Relaxed surfaces of MgAs2O6 (P-31m)

Miller indices refer to the conventional cell with roughly a = 4.8 Å, c = 4.6 Å. A slab's termination, or an adsorbate's site, needn't be the most stable one. Unless it was free, the lattice is the bulk crystal's, which may come from another functional.

A (10-12) slab (18 As, 9 Mg and 54 O atoms), relaxed in r2SCAN+rVV10 with the first 29 atoms held:
81
Lattice="4.7634 0 0 0 9.4048 0 0 0 31.9351" pbc="T T F"
O 3.036 3.736 12.894
O 4.109 8.551 13.101
As 0 0.838 13.327
O 0.864 2.423 13.612
O 1.518 7.239 13.819
Mg 0 4.334 13.987
O 3.245 1.429 14.156
O 3.9 6.245 14.363
As 0 7.83 14.647
O 0.654 0.117 14.874
O 1.727 4.932 15.081
As 2.382 6.624 15.307
O 3.245 8.209 15.592
O 3.9 3.62 15.799
Mg 2.382 0.715 15.968
O 0.864 7.215 16.136
O 1.518 2.626 16.343
As 2.382 4.211 16.628
O 3.036 5.903 16.854
O 4.109 1.313 17.061
As 0 3.005 17.288
O 0.864 4.59 17.572
O 1.518 0.001 17.779
Mg 0 6.501 17.948
O 3.245 3.596 18.116
O 3.9 8.412 18.323
As 0 0.592 18.608
O 0.654 2.284 18.835
O 1.727 7.099 19.041
O 1.954 0.897 7.053
O 2.785 3.883 7.252
As 2.084 2.488 7.831
O 3.896 8.641 7.758
Mg 2.443 5.655 8.21
O 1.531 7.667 8.23
O 0.595 2.874 8.397
As 2.438 9.297 8.543
O 4.17 6.304 9.027
O 3.038 1.604 9.057
As 0.018 8.064 9.209
O 0.901 0.212 9.512
O 1.517 5.047 9.868
Mg 4.739 2.111 10.077
O 3.262 8.621 10.079
O 3.866 4.087 10.391
As 4.757 5.669 10.655
O 0.664 7.346 10.8
O 1.711 2.774 11.149
As 2.375 4.462 11.367
O 3.242 6.068 11.595
O 3.892 1.439 11.846
Mg 2.389 7.978 11.93
O 0.852 5.071 12.166
O 1.511 0.462 12.365
As 2.378 2.041 12.669
As 2.386 8.794 19.266
O 3.253 0.969 19.57
O 3.911 5.764 19.769
Mg 2.374 2.857 20.005
O 0.871 9.396 20.09
O 1.522 4.767 20.34
As 2.389 6.373 20.568
O 3.053 8.061 20.786
O 4.1 3.489 21.136
As 0.007 5.166 21.28
O 0.897 6.748 21.544
O 1.502 2.214 21.856
Mg 0.024 8.724 21.858
O 3.246 5.788 22.067
O 3.863 1.219 22.423
As 4.745 2.771 22.726
O 0.593 4.531 22.908
O 1.725 9.231 22.878
As 2.326 1.538 23.392
O 4.168 7.961 23.538
O 3.232 3.168 23.705
Mg 2.321 5.18 23.725
As 2.68 8.347 24.104
O 0.868 2.194 24.177
O 1.979 6.952 24.683
O 2.81 0.533 24.882
